Relaxed structures from a DFT study of interstitial H near the interface of SiO2 on 4H-SiC(1-100)

They can include metastable forms and reference structures, such as a clean host or a free molecule. Learned potentials proposed many of the starting structures, and made any amorphous part.

A periodic cell (C160H9O138Si224, charge +1), relaxed in HSE06:
531
Lattice="12.3112 10.0772 0 -12.3112 10.0772 0 -0.1149 0.7693 25.09" pbc="T T T"
Si -4.683 5.167 0.199
Si 4.532 5.277 0.183
C -4.541 7.071 0.21
C 7.768 7.072 0.209
C -7.698 7.193 0.166
C 1.495 7.183 0.249
C 4.615 7.191 0.157
H -9.269 10.028 0.188
H 3.043 10.029 0.186
Si -4.683 15.243 0.198
Si 4.532 15.356 0.185
Si 1.484 5.293 0.327
Si 1.484 15.371 0.328
C 1.497 17.261 0.253
Si -1.558 5.144 0.369
C -1.563 7.036 0.379
Si -1.559 15.223 0.367
C -1.566 17.114 0.379
Si 3.032 2.785 1.133
C -3.155 4.541 1.144
Si -9.248 7.762 1.141
Si -6.139 7.77 1.064
Si 3.064 7.761 1.135
Si 6.171 7.769 1.064
Si 6.102 12.767 1.15
Si 3.032 12.863 1.132
C -3.156 14.618 1.143
C -6.233 14.653 1.063
C 6.079 14.653 1.063
Si -0.011 2.649 1.174
Si -3.121 2.696 1.243
C -0.005 4.535 1.189
C 3.04 4.678 1.195
Si -3.091 7.756 1.211
Si -0.026 7.759 1.194
Si 9.218 7.756 1.211
C -9.261 9.63 1.212
C -0.071 9.638 1.21
C 3.05 9.629 1.209
C -6.138 9.654 1.176
C -3.114 9.652 1.198
C 6.174 9.653 1.175
C 9.199 9.652 1.198
Si -0.011 12.726 1.172
Si -6.21 12.768 1.152
Si -3.122 12.773 1.242
C -0.006 14.613 1.188
C 3.04 14.755 1.196
Si -0.026 17.837 1.193
C -0.07 19.715 1.211
C 1.535 2.087 2.042
Si -7.712 10.28 2.033
Si 4.599 10.28 2.032
C -7.756 12.179 2.014
C 1.535 12.164 2.041
C 4.556 12.179 2.014
C -1.562 2.08 2.085
Si -10.806 10.271 2.053
Si -4.641 10.267 2.103
Si -1.583 10.263 2.108
Si 1.506 10.271 2.051
Si 7.671 10.266 2.102
Si 10.729 10.263 2.109
C -4.674 12.163 2.08
C -1.563 12.157 2.084
C 7.638 12.162 2.079
Si -6.196 5.217 2.882
Si -3.127 5.212 2.925
Si 6.114 5.217 2.882
C -6.157 7.116 2.863
C 3.06 7.139 2.926
C 6.152 7.116 2.863
Si -3.128 15.289 2.925
C 3.059 17.216 2.929
Si -0.023 5.201 2.958
Si 3.05 5.252 2.956
C -3.098 7.108 2.96
C -0.02 7.101 2.954
Si -0.024 15.278 2.957
Si 3.05 15.329 2.957
C -3.101 17.185 2.961
C -0.022 17.178 2.953
Si -1.565 2.704 3.842
Si 1.518 2.707 3.822
C -4.663 4.594 3.809
C -1.579 4.591 3.825
C 4.589 4.601 3.813
Si -4.643 7.736 3.818
Si -1.558 7.732 3.844
Si 1.519 7.748 3.829
Si 7.667 7.736 3.819
Si -7.702 7.753 3.789
Si 4.608 7.753 3.788
C -10.806 9.635 3.831
C -7.711 9.641 3.814
C 1.505 9.635 3.83
C 4.6 9.641 3.813
Si -7.737 12.787 3.803
Si -4.656 12.784 3.836
Si -1.565 12.781 3.841
Si 1.518 12.785 3.821
Si 4.575 12.787 3.803
Si 7.656 12.784 3.836
C -4.664 14.672 3.81
C -1.58 14.669 3.824
C 1.516 14.674 3.849
C 4.59 14.678 3.812
Si -1.56 17.809 3.844
Si 1.517 17.824 3.83
C 1.517 4.597 3.85
C -4.638 9.624 3.857
C -1.57 9.621 3.864
C 7.672 9.623 3.857
C 10.741 9.621 3.864
Si -0.027 0.185 4.727
C -0.025 2.082 4.716
Si -9.259 10.262 4.703
Si -6.183 10.265 4.712
Si -3.104 10.26 4.738
Si -0.026 10.263 4.726
Si 3.052 10.263 4.702
Si 6.128 10.265 4.712
Si 9.208 10.259 4.739
C -9.263 12.158 4.705
C -6.196 12.158 4.696
C -3.107 12.157 4.722
C -0.025 12.159 4.715
C 3.048 12.158 4.704
C 6.115 12.158 4.696
C 9.204 12.157 4.723
Si -4.65 5.227 5.588
Si -1.572 5.226 5.599
Si 1.508 5.227 5.62
Si 4.591 5.228 5.586
C -7.71 7.124 5.577
C -4.64 7.118 5.595
C -1.561 7.116 5.617
C 1.515 7.121 5.615
C 4.6 7.124 5.579
C 7.668 7.118 5.598
Si -4.65 15.304 5.589
Si -1.572 15.303 5.599
Si 1.508 15.305 5.619
Si 4.591 15.305 5.585
C -1.563 17.193 5.616
C 1.513 17.199 5.614
Si -0.034 2.707 6.484
C -3.105 4.596 6.485
C -0.041 4.597 6.502
C 3.055 4.597 6.5
Si -6.176 7.746 6.474
Si -3.102 7.744 6.491
Si -0.028 7.744 6.504
Si 3.061 7.744 6.482
Si 6.134 7.746 6.477
C -9.263 9.632 6.482
C -6.178 9.633 6.484
C -3.096 9.632 6.507
C -0.028 9.631 6.502
C 3.049 9.632 6.484
C 6.133 9.633 6.486
C 9.215 9.632 6.509
Si -9.267 12.783 6.472
Si -6.185 12.782 6.459
Si -3.101 12.784 6.492
Si -0.034 12.786 6.484
Si 3.044 12.784 6.471
Si 6.126 12.782 6.459
Si 9.211 12.783 6.492
C -6.19 14.67 6.469
C -3.106 14.673 6.485
C -0.042 14.675 6.501
C 3.055 14.674 6.498
C 6.122 14.67 6.467
Si -3.102 17.822 6.493
Si -0.029 17.82 6.504
Si 3.061 17.82 6.483
C -0.029 19.708 6.502
C -7.721 12.156 7.327
C 4.59 12.155 7.327
C -1.559 2.089 7.397
C 1.498 2.081 7.359
Si -10.803 10.262 7.374
Si -7.72 10.26 7.353
Si -4.638 10.265 7.369
Si -1.559 10.268 7.394
Si 1.508 10.265 7.372
Si 4.591 10.262 7.352
Si 7.674 10.265 7.37
Si 10.753 10.267 7.396
C -4.646 12.158 7.353
C -1.56 12.167 7.397
C 1.498 12.158 7.358
C 7.665 12.158 7.353
C -6.165 7.118 8.244
Si -6.186 15.302 8.233
Si 6.124 15.304 8.231
Si -3.102 5.229 8.26
Si -0.051 5.226 8.279
Si 3.054 5.223 8.28
C -3.098 7.122 8.269
C -0.035 7.119 8.294
C 3.062 7.118 8.277
C 6.141 7.117 8.254
Si -3.101 15.307 8.26
Si -0.05 15.305 8.28
Si 3.054 15.302 8.28
C -3.101 17.2 8.271
C -0.038 17.197 8.29
C 3.062 17.196 8.271
Si 1.486 2.696 9.123
C -4.654 4.597 9.094
Si -7.688 7.733 9.139
Si -4.635 7.75 9.147
Si 1.513 7.748 9.146
Si 4.621 7.734 9.142
C -7.713 9.617 9.119
C -4.627 9.635 9.142
C 4.597 9.616 9.124
C 7.682 9.635 9.144
Si -7.715 12.78 9.074
Si -4.645 12.785 9.116
Si 1.486 12.779 9.122
Si 4.596 12.787 9.074
Si 7.665 12.787 9.117
C -4.654 14.674 9.095
C 1.489 14.668 9.148
Si -1.559 2.713 9.182
C -1.582 4.606 9.211
C 1.489 4.589 9.15
C 4.608 4.596 9.17
Si -1.581 7.751 9.181
Si 7.677 7.751 9.15
C -10.809 9.631 9.155
C -1.553 9.639 9.175
C 1.502 9.632 9.157
C 10.758 9.64 9.177
Si -1.56 12.794 9.181
C -1.584 14.685 9.211
C 4.609 14.674 9.165
Si -1.58 17.828 9.183
Si 1.513 17.821 9.151
C -9.257 12.125 9.906
C 3.053 12.128 9.907
Si -9.25 10.224 10.002
Si 3.061 10.238 9.994
Si -6.18 10.263 9.985
Si -3.093 10.277 10.041
Si 6.133 10.27 9.986
Si 9.219 10.277 10.042
C -6.2 12.147 9.952
C -3.114 12.159 10.017
C 6.11 12.15 9.953
C 9.196 12.159 10.017
C -0.013 2.099 10.106
Si -0.026 10.276 10.077
C -0.014 12.178 10.104
Si -0.021 20.347 10.083
Si -4.661 5.236 10.836
Si -4.66 15.312 10.838
Si 1.471 5.233 10.908
C -7.643 7.117 10.926
C -4.627 7.135 10.931
C 1.52 7.125 10.943
C 7.677 7.135 10.936
Si 1.48 15.316 10.912
C 1.517 17.205 10.929
Si 4.661 5.213 10.972
Si -1.599 5.258 11.012
C 4.657 7.11 10.956
C -1.599 7.152 10.992
Si -1.595 15.338 11.014
Si 4.65 15.302 10.973
C -1.603 17.231 10.992
Si -9.272 12.76 11.6
Si 3.037 12.788 11.599
C 3.033 4.591 11.729
Si 3.1 7.734 11.716
Si -6.236 12.748 11.7
Si 6.072 12.761 11.702
C 3.035 14.671 11.735
C -3.191 4.567 11.778
Si -6.132 7.805 11.825
Si -0.04 7.77 11.808
Si 6.184 7.815 11.833
C -9.236 9.569 11.786
C 3.075 9.58 11.793
C -6.168 9.678 11.751
C -3.086 9.699 11.832
C 6.14 9.685 11.755
C 9.222 9.7 11.834
Si -3.1 12.765 11.785
Si 9.21 12.766 11.785
C -6.104 14.624 11.849
C -3.192 14.643 11.779
C 6.209 14.631 11.847
Si -0.031 17.84 11.807
Si 3.11 17.773 11.766
Si -0.015 2.747 11.917
C -0.045 4.65 11.928
Si -3.139 7.823 11.868
C -0.018 9.63 11.879
Si -0.017 12.838 11.915
C -0.048 14.73 11.923
Si -3.138 17.901 11.87
C -0.016 19.705 11.883
C 1.618 2.054 12.645
Si -7.714 10.267 12.636
Si 4.602 10.297 12.638
C 1.614 12.143 12.64
C -7.791 12.161 12.578
C -4.705 12.2 12.627
C 4.515 12.177 12.582
C 7.604 12.206 12.628
C -1.575 2.09 12.709
Si -10.738 10.22 12.687
Si 1.561 10.248 12.667
Si -4.66 10.333 12.661
Si 7.654 10.341 12.664
C -1.575 12.167 12.71
Si -1.551 10.297 12.788
Si 10.763 10.294 12.788
O -3.613 4.946 13.129
O -3.617 15.02 13.133
O 3.28 17.006 13.22
O 3.279 6.917 13.303
O -0.061 7.107 13.31
O -0.08 17.179 13.306
Si 2.959 5.212 13.436
Si 2.985 15.418 13.438
O -5.919 7.511 13.454
O 6.37 7.519 13.465
O -3.334 7.571 13.498
Si -5.152 14.519 13.508
Si 7.157 14.53 13.507
O -3.353 17.647 13.499
Si 0.06 5.508 13.609
Si 0.078 15.585 13.612
H -1.645 2.479 13.733
H -1.643 12.561 13.733
O 2.131 2.552 13.919
O 2.118 12.605 13.924
O -4.998 12.91 13.866
O 7.314 12.919 13.864
H -7.676 9.828 14.044
H 4.628 9.831 14.042
Si -8.531 12.809 14.121
Si 3.757 12.865 14.114
O 1.557 5.273 14.194
H 3.131 7.382 14.22
O -10.569 9.735 14.222
O -4.696 9.732 14.176
O 1.742 9.748 14.206
O 7.605 9.736 14.178
O 1.561 15.328 14.18
O 4.005 4.371 14.322
Si -4.648 8.106 14.327
Si 7.655 8.111 14.332
O 3.997 14.486 14.312
O -1.47 9.825 14.36
O 10.821 9.835 14.361
O -5.673 5.133 14.839
O -0.922 5.094 14.812
O -5.69 15.195 14.837
O -0.921 15.165 14.807
O -8.108 12.141 15.495
O 4.176 12.172 15.485
O 2.891 7.82 15.595
Si 1.765 9.067 15.656
O 2.801 17.833 15.744
Si 1.771 19.09 15.667
O -4.635 7.836 15.92
O 7.649 7.835 15.922
Si -1.111 9.419 15.891
Si -1.122 19.495 15.887
O 0.27 8.535 15.951
O 0.244 18.616 15.951
Si -0.971 4.679 16.379
O 5.077 6.426 16.427
Si -0.968 14.758 16.372
Si -6.197 15.239 16.364
Si 6.117 15.258 16.364
O -1.283 3.096 16.451
O -7.226 6.428 16.451
O -1.278 13.171 16.454
O -2.33 8.682 16.612
O -2.352 18.752 16.594
Si -8.316 7.539 16.834
Si 4.039 7.576 16.803
O -10.019 10.107 16.754
O 2.317 10.086 16.773
O -0.754 10.7 16.783
O 11.508 10.698 16.797
Si -8.113 12.912 16.923
Si 4.205 12.944 16.91
O -6.838 13.878 16.946
O 5.497 13.88 16.934
O 2.95 3.846 17.091
O 0.461 4.925 17.134
O -2.173 5.447 17.108
O -7.679 9.036 17.094
O 4.665 9.065 17.062
O 2.965 13.955 17.11
O 0.453 15.009 17.141
O -2.184 15.518 17.094
O -4.874 5.281 17.234
Si -3.79 8.358 17.239
Si 8.512 8.358 17.235
O -4.885 15.354 17.237
Si -0.619 2.033 17.475
Si -0.594 12.116 17.469
O 0.93 2.421 17.721
Si -8.714 10.152 17.727
Si 3.638 10.178 17.729
O 0.955 12.509 17.705
Si 1.532 3.917 17.846
Si 1.539 14.015 17.846
O -8.125 11.652 17.938
O 4.207 11.675 17.924
Si -3.513 5.534 18.012
O -4.518 9.642 17.962
O 7.783 9.641 17.958
Si -3.515 15.609 18.006
O 3.205 7.194 18.13
O 3.264 17.193 18.219
O -3.627 7.143 18.332
O -3.639 17.217 18.326
O -1.285 2.145 18.931
O -1.255 12.21 18.928
O -3.451 4.365 19.148
O -3.451 14.442 19.144
O -9.115 9.601 19.194
O 3.254 9.621 19.196
O 1.817 4.331 19.377
O 1.806 14.415 19.383
Si 3.335 8.031 19.53
Si -4.299 10.207 19.505
Si 8.005 10.203 19.502
Si -8.977 8.023 19.562
O -2.729 9.797 19.643
O 9.572 9.786 19.641
O -4.433 11.867 19.783
O 7.874 11.862 19.788
O 4.813 7.721 20.092
O -7.504 7.774 20.162
Si -3.766 13.33 20.315
Si 8.54 13.33 20.319
O 2.075 7.634 20.421
O -0.615 8.178 20.357
O 6.981 9.304 20.445
O -0.623 18.252 20.371
Si -1.043 2.174 20.533
O -5.31 9.317 20.463
Si -1.031 12.248 20.532
O 2.074 17.704 20.461
Si -1.643 9.386 20.761
Si -1.651 19.462 20.763
Si 1.207 4.346 20.876
Si 1.203 14.428 20.883
O 0.186 3.102 21.006
O 0.41 5.754 21.047
Si 6.086 8.053 21.043
O 0.192 13.174 21.017
O -2.419 2.806 21.091
Si 0.617 7.361 21.063
Si -6.209 8.074 21.075
O -0.784 10.733 21.056
O 11.517 10.736 21.051
O -2.41 12.881 21.079
O 0.395 15.829 21.064
Si 0.61 17.436 21.08
O 6.917 6.672 21.245
O -5.384 6.685 21.255
O -4.533 14.263 21.437
O 7.771 14.266 21.437
O 2.428 4.148 21.954
O -2.628 8.973 21.963
O 9.67 8.984 21.966
O 2.43 14.23 21.956
Si -4.519 5.652 22.172
Si -4.521 15.727 22.17
O -3.079 6.428 22.361
O -3.088 16.513 22.356
O 5.439 8.345 22.485
O -6.822 8.36 22.535
O 0.649 7.904 22.569
O 0.632 17.981 22.587
Si -2.934 7.888 23.084
O -9.372 8.977 23.137
O 2.934 8.992 23.141
Si -2.949 17.972 23.083
Si 2.739 4.509 23.504
Si 2.741 14.59 23.504
Si -7.834 8.937 23.629
Si 4.474 8.933 23.616
O -4.998 5.471 23.724
Si 1.406 8.798 23.659
O -11.544 10.304 23.705
O 0.757 10.302 23.701
O 4.989 10.485 23.747
O -5.001 15.548 23.722
Si 1.411 18.873 23.662
O 4.089 5.418 23.765
O -7.342 10.498 23.76
O 4.091 15.499 23.768
O 1.457 5.421 23.92
O -4.303 8.238 23.929
O 7.988 8.237 23.923
O -1.819 10.946 23.916
O 10.498 10.948 23.916
O -4.662 10.978 23.883
O 7.657 10.979 23.882
O 1.458 15.5 23.922
H -1.622 5.496 24.049
H -1.624 15.577 24.046
O -1.658 8.108 24.063
O -1.676 18.192 24.065
Si -0.325 1.038 24.585
O 2.858 3.265 24.578
Si -0.331 11.115 24.584
Si -6.136 11.196 24.574
Si 6.182 11.193 24.572
Si -3.241 11.285 24.624
Si 9.077 11.286 24.624
O 2.859 13.344 24.578
O -0.089 2.654 24.787
O -0.093 12.73 24.786
O -6.348 12.803 24.765
O 5.963 12.799 24.764
O -3.229 12.904 24.833
O 9.087 12.905 24.834
